Relaxed structures from a DFT study of the ligand transfer F* + SiHCl(CH3)2 → H* + SiFCl(CH3)2, which hands H to a top Al atom (originally bonded to 3 O and 3 F) on fluorinated α-Al2O3(0001), with 15.3 F per nm²

They can include metastable forms and reference structures, such as a clean host or a free molecule. Learned potentials proposed many of the starting structures, and made any amorphous part.

A slab (Al42C2ClF42H7O42Si), relaxed in r2SCAN+rVV10 with the first 28 atoms held:
137
Lattice="12.5758 0 0 -6.2879 10.891 0 0 0 25" pbc="T T F"
F 10.91 0.639 6
F 1.387 1.123 6.001
F 3.873 1.349 6.001
F 6.419 2.195 6.001
F 9.472 2.679 6
F -0.618 2.905 6
F 1.928 3.751 6
F 4.981 4.235 6
F 7.466 4.461 6
F -2.563 5.307 6
F 0.489 5.791 6
F 2.975 6.017 6
F 5.521 6.863 6
F -4.002 7.347 6
F -1.516 7.573 6
F 1.03 8.419 6.001
F 4.082 8.903 6
F 6.568 9.129 6
F -3.462 9.975 6
F -0.409 10.459 6
F 2.077 10.684 6
Al 5.391 1.038 6.824
Al 0.899 2.593 6.824
Al 8.984 4.149 6.824
Al 4.492 5.705 6.824
Al 0.001 7.261 6.824
Al -4.491 8.817 6.824
Al 3.594 10.373 6.824
Al 2.696 0.519 7.153
Al 10.78 2.074 7.152
Al 6.289 3.631 7.153
Al 1.798 5.186 7.152
Al -2.694 6.743 7.152
Al 5.39 8.298 7.153
Al 0.899 9.854 7.152
O 4.28 0.076 8.066
O 6.779 0.556 8.065
O 9.605 0.924 8.066
O -0.212 1.632 8.066
O 2.287 2.112 8.066
O 5.114 2.48 8.066
O 7.873 3.188 8.066
O 10.371 3.668 8.066
O 0.622 4.036 8.065
O 3.382 4.743 8.066
O 5.88 5.224 8.066
O 8.707 5.592 8.066
O -1.11 6.3 8.066
O 1.389 6.779 8.066
O 4.215 7.147 8.066
O 6.975 7.856 8.066
O -3.103 8.336 8.065
O -0.276 8.703 8.066
O 2.483 9.411 8.066
O 4.981 9.892 8.066
O -4.767 10.259 8.066
Al 0.001 0 8.882
Al 8.085 1.556 8.88
Al 3.594 3.112 8.882
Al -0.897 4.668 8.88
Al 7.187 6.223 8.881
Al 2.695 7.779 8.881
Al -1.796 9.336 8.881
Al 5.39 1.038 9.426
Al 0.9 2.593 9.425
Al 8.983 4.15 9.426
Al 4.492 5.705 9.426
Al 0.001 7.261 9.426
Al -4.49 8.817 9.426
Al 3.594 10.372 9.425
O 8.363 0.113 10.243
O 11.188 0.483 10.241
O 1.112 0.962 10.242
O 3.871 1.669 10.242
O 6.697 2.038 10.242
O 9.197 2.517 10.241
O -0.621 3.225 10.24
O 2.206 3.594 10.242
O 4.706 4.073 10.242
O 7.463 4.78 10.242
O -2.286 5.15 10.242
O 0.214 5.629 10.242
O 2.972 6.335 10.242
O 5.799 6.705 10.241
O 8.299 7.184 10.242
O -1.519 7.892 10.242
O 1.308 8.261 10.242
O 3.807 8.739 10.241
O 6.565 9.448 10.241
O -3.182 9.817 10.24
O -0.683 10.297 10.241
Al 2.697 0.518 11.163
Al 10.781 2.076 11.155
Al 6.288 3.631 11.164
Al 1.797 5.185 11.164
Al -2.694 6.743 11.164
Al 5.39 8.298 11.16
Al 0.899 9.854 11.162
Al 0.004 0 11.479
Al 8.084 1.557 11.475
Al 3.594 3.111 11.478
Al -0.897 4.669 11.475
Al 7.187 6.225 11.477
Al 2.695 7.778 11.476
Al -1.795 9.335 11.478
F 7.061 0.4 12.313
F 9.601 1.244 12.312
F -0.487 1.472 12.307
F 2.564 1.956 12.309
F 5.109 2.798 12.31
F 7.601 3.024 12.312
F -1.928 3.512 12.308
F 0.616 4.352 12.31
F 3.107 4.579 12.312
F 6.158 5.069 12.31
F 8.702 5.91 12.311
F -1.383 6.136 12.311
F 1.666 6.624 12.31
F 4.21 7.467 12.311
F 6.699 7.694 12.31
F -2.825 8.181 12.31
F -0.28 9.022 12.31
F 2.211 9.248 12.309
F 5.255 9.737 12.306
F -4.767 10.571 12.302
F -2.28 10.805 12.31
H 3.501 10.4 14.325
H 0.226 0.038 14.66
H 10.861 2.413 14.676
H 4.231 9.073 15.24
C 3.951 10.128 15.282
Si 11.711 0.311 15.629
C 11.281 2.117 15.64
H -0.413 2.732 15.83
H 3.197 10.25 16.063
H 10.543 2.332 16.415
Cl 6.188 10.693 17.485

A slab (Al42C2ClF42H7O42Si), relaxed in r2SCAN+rVV10 with the first 28 atoms held:
137
Lattice="12.5758 0 0 -6.2879 10.891 0 0 0 25" pbc="T T F"
F 10.91 0.639 6
F 1.387 1.123 6.001
F 3.873 1.349 6.001
F 6.419 2.195 6.001
F 9.472 2.679 6
F -0.618 2.905 6
F 1.928 3.751 6
F 4.981 4.235 6
F 7.466 4.461 6
F -2.563 5.307 6
F 0.489 5.791 6
F 2.975 6.017 6
F 5.521 6.863 6
F -4.002 7.347 6
F -1.516 7.573 6
F 1.03 8.419 6.001
F 4.082 8.903 6
F 6.568 9.129 6
F -3.462 9.975 6
F -0.409 10.459 6
F 2.077 10.684 6
Al 5.391 1.038 6.824
Al 0.899 2.593 6.824
Al 8.984 4.149 6.824
Al 4.492 5.705 6.824
Al 0.001 7.261 6.824
Al -4.491 8.817 6.824
Al 3.594 10.373 6.824
Al 2.696 0.519 7.153
Al 10.78 2.075 7.153
Al 6.289 3.63 7.153
Al 1.797 5.186 7.153
Al -2.694 6.742 7.153
Al 5.39 8.298 7.152
Al 0.899 9.854 7.153
O 4.28 0.076 8.066
O 6.778 0.556 8.066
O 9.605 0.924 8.066
O -0.212 1.632 8.066
O 2.287 2.112 8.066
O 5.114 2.48 8.066
O 7.873 3.188 8.066
O 10.371 3.668 8.066
O 0.622 4.036 8.066
O 3.382 4.743 8.066
O 5.88 5.223 8.065
O 8.706 5.592 8.066
O -1.11 6.3 8.066
O 1.388 6.78 8.066
O 4.215 7.147 8.065
O 6.975 7.856 8.066
O -3.103 8.336 8.066
O -0.276 8.703 8.066
O 2.483 9.412 8.065
O 4.982 9.891 8.066
O -4.768 10.259 8.066
Al 0.001 0.001 8.882
Al 8.085 1.556 8.882
Al 3.594 3.111 8.882
Al -0.897 4.668 8.882
Al 7.187 6.224 8.879
Al 2.695 7.779 8.88
Al -1.795 9.336 8.881
Al 5.391 1.037 9.426
Al 0.899 2.593 9.426
Al 8.984 4.149 9.426
Al 4.491 5.703 9.425
Al 0 7.261 9.426
Al -4.49 8.817 9.425
Al 3.593 10.374 9.425
O 8.362 0.113 10.243
O 11.188 0.482 10.242
O 1.113 0.961 10.241
O 3.87 1.669 10.241
O 6.697 2.038 10.243
O 9.197 2.517 10.241
O -0.622 3.226 10.24
O 2.206 3.594 10.242
O 4.706 4.073 10.242
O 7.464 4.78 10.243
O -2.287 5.151 10.242
O 0.214 5.63 10.242
O 2.971 6.336 10.24
O 5.799 6.705 10.239
O 8.298 7.185 10.242
O -1.52 7.893 10.242
O 1.307 8.262 10.242
O 3.806 8.74 10.24
O 6.565 9.448 10.241
O -3.183 9.818 10.241
O -0.683 10.297 10.242
Al 2.696 0.519 11.162
Al 10.78 2.076 11.163
Al 6.288 3.63 11.164
Al 1.797 5.185 11.163
Al -2.694 6.743 11.164
Al 5.389 8.298 11.152
Al 0.901 9.854 11.165
Al 0 0.003 11.479
Al 8.086 1.557 11.478
Al 3.593 3.111 11.477
Al -0.898 4.669 11.478
Al 7.187 6.222 11.474
Al 2.694 7.778 11.474
Al -1.794 9.337 11.476
F 7.06 0.4 12.314
F 9.601 1.243 12.311
F -0.482 1.477 12.303
F 2.564 1.955 12.31
F 5.108 2.798 12.311
F 7.599 3.026 12.311
F -1.929 3.515 12.309
F 0.617 4.354 12.31
F 3.108 4.581 12.31
F 6.157 5.07 12.31
F 8.699 5.918 12.316
F -1.384 6.138 12.31
F 1.667 6.624 12.31
F 4.212 7.461 12.304
F 6.697 7.691 12.309
F -2.825 8.183 12.311
F -0.28 9.022 12.311
F 2.213 9.246 12.312
F 5.259 9.731 12.308
F -4.771 10.572 12.307
F -2.28 10.805 12.31
H -4.777 8.602 14.387
H 12.332 0.181 14.68
H 4.67 8.301 14.654
C -4.798 9.05 15.382
H -3.945 9.724 15.472
C 4.702 8.847 15.599
H 3.777 9.418 15.697
Si 6.184 9.961 15.655
H -4.678 8.252 16.116
H 4.738 8.119 16.412
Cl 6.258 10.866 17.516

A slab (Al42C2ClF42H7O42Si), relaxed in r2SCAN+rVV10 with the first 28 atoms held:
137
Lattice="12.5758 0 0 -6.2879 10.891 0 0 0 25" pbc="T T F"
F 10.91 0.639 6
F 1.387 1.123 6.001
F 3.873 1.349 6.001
F 6.419 2.195 6.001
F 9.472 2.679 6
F -0.618 2.905 6
F 1.928 3.751 6
F 4.981 4.235 6
F 7.466 4.461 6
F -2.563 5.307 6
F 0.489 5.791 6
F 2.975 6.017 6
F 5.521 6.863 6
F -4.002 7.347 6
F -1.516 7.573 6
F 1.03 8.419 6.001
F 4.082 8.903 6
F 6.568 9.129 6
F -3.462 9.975 6
F -0.409 10.459 6
F 2.077 10.684 6
Al 5.391 1.038 6.824
Al 0.899 2.593 6.824
Al 8.984 4.149 6.824
Al 4.492 5.705 6.824
Al 0.001 7.261 6.824
Al -4.491 8.817 6.824
Al 3.594 10.373 6.824
Al 2.696 0.519 7.153
Al 10.78 2.075 7.152
Al 6.288 3.631 7.153
Al 1.798 5.186 7.153
Al -2.694 6.742 7.153
Al 5.391 8.298 7.153
Al 0.899 9.854 7.152
O 4.28 0.076 8.066
O 6.778 0.556 8.066
O 9.605 0.924 8.065
O -0.212 1.632 8.065
O 2.287 2.112 8.066
O 5.113 2.48 8.066
O 7.873 3.188 8.065
O 10.371 3.668 8.066
O 0.622 4.036 8.065
O 3.382 4.744 8.066
O 5.88 5.224 8.066
O 8.706 5.592 8.066
O -1.11 6.3 8.066
O 1.388 6.78 8.065
O 4.216 7.148 8.066
O 6.975 7.855 8.066
O -3.103 8.335 8.066
O -0.277 8.703 8.066
O 2.484 9.411 8.066
O 4.982 9.892 8.066
O -4.768 10.259 8.066
Al 0.001 0.001 8.881
Al 8.085 1.556 8.878
Al 3.594 3.112 8.885
Al -0.897 4.668 8.881
Al 7.187 6.223 8.882
Al 2.696 7.779 8.88
Al -1.796 9.336 8.88
Al 5.39 1.039 9.426
Al 0.9 2.594 9.426
Al 8.985 4.15 9.426
Al 4.492 5.704 9.426
Al 0.001 7.261 9.425
Al -4.491 8.816 9.426
Al 3.595 10.372 9.425
O 8.363 0.113 10.241
O 11.189 0.482 10.242
O 1.112 0.961 10.24
O 3.87 1.669 10.242
O 6.7 2.038 10.241
O 9.199 2.517 10.242
O -0.62 3.225 10.241
O 2.206 3.594 10.241
O 4.707 4.072 10.243
O 7.464 4.779 10.243
O -2.285 5.151 10.243
O 0.214 5.63 10.241
O 2.971 6.339 10.239
O 5.799 6.705 10.243
O 8.299 7.184 10.243
O -1.519 7.892 10.243
O 1.307 8.263 10.24
O 3.808 8.741 10.242
O 6.565 9.447 10.242
O -3.183 9.817 10.241
O -0.683 10.297 10.242
Al 2.695 0.52 11.16
Al 10.783 2.075 11.162
Al 6.289 3.629 11.164
Al 1.797 5.188 11.161
Al -2.694 6.742 11.164
Al 5.391 8.298 11.163
Al 0.901 9.853 11.159
Al 0.002 0 11.476
Al 8.09 1.557 11.472
Al 3.593 3.115 11.485
Al -0.896 4.669 11.477
Al 7.185 6.221 11.479
Al 2.696 7.78 11.475
Al -1.795 9.335 11.474
F 7.059 0.402 12.308
F 9.602 1.241 12.31
F -0.484 1.468 12.31
F 2.56 1.955 12.305
F 5.114 2.788 12.304
F 7.599 3.02 12.314
F -1.925 3.513 12.311
F 0.619 4.356 12.309
F 3.113 4.595 12.298
F 6.158 5.065 12.312
F 8.702 5.911 12.313
F -1.383 6.137 12.312
F 1.663 6.629 12.307
F 4.21 7.467 12.311
F 6.7 7.69 12.312
F -2.823 8.182 12.312
F -0.281 9.026 12.312
F 2.21 9.249 12.309
F 5.263 9.736 12.313
F -4.769 10.575 12.306
F -2.28 10.804 12.309
H 5.546 0.929 14.208
H 2.588 0.667 14.902
C 5.326 0.683 15.246
Cl 3.573 3.337 15.284
H -0.908 10.488 15.356
Si 3.646 1.307 15.721
H 6.102 1.129 15.873
C 3.281 1.092 17.529
H 3.295 0.033 17.794
H 2.297 1.491 17.779
H 4.024 1.608 18.14

A slab (Al42F41HO42), relaxed in r2SCAN+rVV10 with the first 28 atoms held:
126
Lattice="12.5758 0 0 -6.2879 10.891 0 0 0 25" pbc="T T F"
F 10.91 0.639 6
F 1.387 1.123 6.001
F 3.873 1.349 6.001
F 6.419 2.195 6.001
F 9.472 2.679 6
F -0.618 2.905 6
F 1.928 3.751 6
F 4.981 4.235 6
F 7.466 4.461 6
F -2.563 5.307 6
F 0.489 5.791 6
F 2.975 6.017 6
F 5.521 6.863 6
F -4.002 7.347 6
F -1.516 7.573 6
F 1.03 8.419 6.001
F 4.082 8.903 6
F 6.568 9.129 6
F -3.462 9.975 6
F -0.409 10.459 6
F 2.077 10.684 6
Al 5.391 1.038 6.824
Al 0.899 2.593 6.824
Al 8.984 4.149 6.824
Al 4.492 5.705 6.824
Al 0.001 7.261 6.824
Al -4.491 8.817 6.824
Al 3.594 10.373 6.824
Al 2.695 0.519 7.152
Al 10.78 2.075 7.152
Al 6.289 3.63 7.154
Al 1.798 5.187 7.152
Al -2.694 6.741 7.152
Al 5.391 8.299 7.153
Al 0.9 9.854 7.154
O 4.279 0.076 8.067
O 6.777 0.555 8.068
O 9.606 0.923 8.067
O -0.213 1.635 8.061
O 2.289 2.116 8.061
O 5.113 2.479 8.067
O 7.873 3.186 8.067
O 10.371 3.668 8.065
O 0.621 4.038 8.065
O 3.382 4.745 8.067
O 5.88 5.223 8.067
O 8.706 5.59 8.065
O -1.11 6.3 8.066
O 1.389 6.781 8.067
O 4.216 7.148 8.067
O 6.975 7.853 8.066
O -3.102 8.334 8.065
O -0.276 8.704 8.068
O 2.484 9.411 8.067
O 4.983 9.891 8.067
O -4.769 10.258 8.063
Al 0 0.004 8.882
Al 8.086 1.553 8.883
Al 3.594 3.113 8.881
Al -0.9 4.669 8.881
Al 7.188 6.221 8.881
Al 2.697 7.781 8.882
Al -1.796 9.334 8.881
Al 5.388 1.037 9.428
Al 0.898 2.604 9.416
Al 8.984 4.144 9.427
Al 4.493 5.705 9.428
Al 0.002 7.261 9.427
Al -4.49 8.81 9.42
Al 3.601 10.375 9.43
O 8.363 0.111 10.244
O 11.202 0.477 10.244
O 1.114 0.971 10.212
O 3.865 1.663 10.245
O 6.697 2.036 10.243
O 9.201 2.513 10.243
O -0.62 3.225 10.239
O 2.205 3.596 10.241
O 4.704 4.07 10.243
O 7.462 4.776 10.242
O -2.285 5.147 10.241
O 0.215 5.629 10.243
O 2.975 6.338 10.245
O 5.8 6.707 10.245
O 8.3 7.179 10.24
O -1.52 7.892 10.243
O 1.308 8.263 10.245
O 3.812 8.743 10.247
O 6.579 9.446 10.244
O -3.189 9.813 10.239
O -0.691 10.299 10.25
Al 2.667 0.513 11.149
Al 10.793 2.062 11.162
Al 6.286 3.625 11.164
Al 1.799 5.187 11.165
Al -2.694 6.738 11.161
Al 5.399 8.306 11.167
Al 0.897 9.854 11.167
Al 0.066 0.002 11.486
Al 8.092 1.555 11.478
Al 3.587 3.102 11.477
Al -0.897 4.663 11.476
Al 7.187 6.218 11.475
Al 2.7 7.782 11.479
Al -1.805 9.335 11.477
H -4.768 10.613 12.24
F 7.059 0.403 12.313
F 9.608 1.237 12.311
F -0.46 1.47 12.307
F 2.545 1.947 12.308
F 5.103 2.791 12.311
F 7.599 3.021 12.312
F -1.92 3.504 12.31
F 0.618 4.355 12.312
F 3.107 4.572 12.313
F 6.157 5.064 12.311
F 8.702 5.903 12.309
F -1.385 6.132 12.31
F 1.673 6.624 12.314
F 4.216 7.479 12.317
F 6.71 7.687 12.313
F -2.831 8.175 12.31
F -0.291 9.03 12.317
F 2.206 9.247 12.315
F 5.304 9.744 12.321
F -2.339 10.782 12.327
